Relaxed structures from a DFT study of C at the Σ9 (114)[1-10] symmetric tilt grain boundary in fcc Cu

They can include metastable forms and reference structures, such as a clean host or a free molecule. Learned potentials proposed many of the starting structures, and made any amorphous part.

A bicrystal and its third vector (CCu216), relaxed in r2SCAN:
217
Lattice="10.1135 0 0 5.0567 10.727 -0.0043 0 -0.0093 22.9508" pbc="T T T"
Cu 5.694 7.981 0.038
Cu 8.22 7.981 0.038
Cu 10.749 7.984 0.037
Cu 13.279 7.984 0.037
Cu 3.164 4.629 0.6
Cu 5.693 4.631 0.596
Cu 8.222 4.631 0.596
Cu 10.75 4.629 0.6
Cu 0.637 0.578 1.013
Cu 3.164 0.578 1.013
Cu 5.692 0.577 1.011
Cu 8.222 0.577 1.011
Cu 4.427 6.59 1.575
Cu 6.957 6.587 1.575
Cu 9.488 6.59 1.575
Cu 12.014 6.59 1.572
Cu 4.428 9.209 1.998
Cu 6.957 9.207 2.004
Cu 9.487 9.209 1.998
Cu 12.014 9.206 2
Cu 5.691 2.741 2.144
Cu 8.223 2.741 2.144
Cu 3.162 2.741 2.151
Cu 10.753 2.741 2.151
Cu 3.162 5.028 3.021
Cu 5.69 5.027 3.017
Cu 8.224 5.027 3.017
Cu 10.752 5.028 3.021
Cu 4.425 0.83 3.149
Cu 6.957 0.826 3.14
Cu 9.489 0.83 3.149
Cu 1.9 0.829 3.152
Cu 5.691 7.464 3.557
Cu 8.223 7.464 3.557
Cu 10.752 7.463 3.561
Cu 13.276 7.463 3.561
Cu 1.9 3.262 4.231
Cu 4.426 3.26 4.222
Cu 6.957 3.259 4.214
Cu 9.488 3.26 4.223
Cu 5.691 9.758 4.289
Cu 8.223 9.758 4.289
Cu 10.75 9.756 4.282
Cu 13.278 9.756 4.282
Cu 4.426 5.737 5.029
Cu 6.957 5.741 5.018
Cu 9.488 5.737 5.029
Cu 12.014 5.738 5.036
Cu 3.163 1.405 5.237
Cu 5.695 1.403 5.215
Cu 8.219 1.403 5.215
Cu 10.751 1.405 5.237
Cu 4.428 8.048 5.723
Cu 6.957 8.044 5.72
Cu 9.486 8.048 5.723
Cu 12.014 8.054 5.73
Cu 3.165 3.964 6.244
Cu 5.698 3.974 6.225
Cu 8.216 3.974 6.225
Cu 10.749 3.964 6.244
Cu 6.957 10.345 6.425
Cu 9.496 10.357 6.426
Cu 12.014 10.364 6.421
Cu 14.531 10.357 6.426
Cu 4.458 2.115 7.224
Cu 6.957 2.112 7.235
Cu 9.456 2.114 7.224
Cu 3.169 6.346 7.173
Cu 5.696 6.343 7.162
Cu 8.218 6.343 7.162
Cu 10.745 6.346 7.173
Cu 1.9 2.112 7.251
Cu 5.689 8.624 7.899
Cu 8.225 8.624 7.899
Cu 10.752 8.64 7.895
Cu 13.275 8.64 7.895
Cu 4.444 4.555 8.315
Cu 6.957 4.552 8.313
Cu 9.469 4.555 8.315
Cu 12.014 4.566 8.323
Cu 0.585 0.319 8.42
Cu 3.216 0.319 8.42
Cu 5.709 0.335 8.453
Cu 8.205 0.335 8.453
Cu 5.715 2.626 9.326
Cu 8.198 2.626 9.326
Cu 3.236 2.679 9.309
Cu 10.678 2.679 9.309
Cu 4.431 6.893 9.465
Cu 6.957 6.895 9.468
Cu 9.483 6.893 9.465
Cu 12.014 6.906 9.464
C 1.9 1.259 9.586
Cu 6.957 9.49 9.896
Cu 9.51 9.472 9.898
Cu 12.014 9.486 9.906
Cu 14.517 9.472 9.898
Cu 3.168 4.816 10.458
Cu 5.694 4.789 10.457
Cu 8.22 4.789 10.457
Cu 10.745 4.816 10.458
Cu 0.572 0.704 10.932
Cu 3.229 0.704 10.932
Cu 5.71 0.725 10.891
Cu 8.204 0.725 10.891
Cu 5.693 8.109 11.447
Cu 8.221 8.108 11.447
Cu 1.9 2.749 11.489
Cu 4.455 2.762 11.522
Cu 6.957 2.756 11.518
Cu 9.459 2.762 11.522
Cu 10.752 8.087 11.452
Cu 13.275 8.086 11.452
Cu 4.438 6.083 12.091
Cu 6.957 6.083 12.083
Cu 9.476 6.083 12.091
Cu 12.014 6.073 12.095
Cu 6.957 10.137 12.521
Cu 9.503 10.132 12.517
Cu 12.014 10.122 12.507
Cu 14.524 10.132 12.517
Cu 3.16 4.113 13.057
Cu 5.697 4.131 13.076
Cu 8.217 4.131 13.076
Cu 10.754 4.113 13.057
Cu 3.168 1.51 13.485
Cu 5.694 1.505 13.486
Cu 8.22 1.505 13.486
Cu 10.747 1.51 13.485
Cu 4.426 7.968 13.635
Cu 6.957 7.97 13.631
Cu 9.487 7.968 13.635
Cu 12.014 7.967 13.632
Cu 4.422 5.681 14.509
Cu 6.957 5.69 14.513
Cu 9.492 5.681 14.509
Cu 12.014 5.681 14.51
Cu 5.69 9.879 14.645
Cu 8.223 9.879 14.645
Cu 10.754 9.876 14.651
Cu 13.274 9.876 14.651
Cu 1.9 3.245 15.049
Cu 4.428 3.248 15.051
Cu 6.957 3.247 15.053
Cu 9.486 3.248 15.051
Cu 5.691 7.452 15.707
Cu 8.223 7.452 15.707
Cu 10.752 7.452 15.708
Cu 13.276 7.452 15.708
Cu 1.9 0.953 15.777
Cu 4.428 0.954 15.777
Cu 6.957 0.954 15.778
Cu 9.486 0.954 15.777
Cu 3.163 4.973 16.52
Cu 5.692 4.976 16.519
Cu 8.222 4.976 16.519
Cu 10.751 4.973 16.52
Cu 4.429 9.305 16.725
Cu 6.957 9.304 16.722
Cu 9.485 9.305 16.725
Cu 12.014 9.301 16.732
Cu 3.164 2.665 17.219
Cu 5.692 2.665 17.218
Cu 8.222 2.665 17.218
Cu 10.75 2.665 17.219
Cu 4.427 6.749 17.719
Cu 9.487 6.749 17.719
Cu 12.014 6.749 17.723
Cu 6.957 6.75 17.72
Cu 0.637 0.355 17.918
Cu 3.164 0.355 17.918
Cu 5.693 0.355 17.917
Cu 8.221 0.355 17.917
Cu 4.428 4.376 18.66
Cu 6.957 4.375 18.659
Cu 9.486 4.376 18.66
Cu 12.014 4.377 18.663
Cu 5.692 8.602 18.736
Cu 8.222 8.602 18.736
Cu 10.748 8.602 18.739
Cu 13.279 8.602 18.739
Cu 1.9 2.083 19.386
Cu 4.43 2.082 19.384
Cu 6.957 2.083 19.387
Cu 9.485 2.082 19.384
Cu 3.165 6.176 19.803
Cu 5.692 6.174 19.8
Cu 8.222 6.174 19.8
Cu 10.749 6.176 19.803
Cu 6.957 10.373 19.929
Cu 9.486 10.375 19.93
Cu 12.014 10.376 19.929
Cu 14.542 10.375 19.93
Cu 4.431 8.088 20.81
Cu 6.957 8.086 20.809
Cu 9.484 8.088 20.81
Cu 12.014 8.088 20.809
Cu 5.691 3.825 20.948
Cu 8.223 3.825 20.948
Cu 3.165 3.827 20.95
Cu 10.75 3.827 20.95
Cu 0.637 1.213 21.37
Cu 3.164 1.213 21.37
Cu 5.693 1.213 21.372
Cu 8.222 1.213 21.372
Cu 4.429 5.923 21.939
Cu 6.957 5.922 21.935
Cu 9.486 5.923 21.939
Cu 12.014 5.925 21.94
Cu 6.957 9.98 22.349
Cu 9.484 9.981 22.348
Cu 12.014 9.981 22.348
Cu 14.544 9.981 22.348
Cu 1.901 2.593 22.919
Cu 4.428 2.593 22.921
Cu 6.957 2.598 22.914
Cu 9.487 2.593 22.921
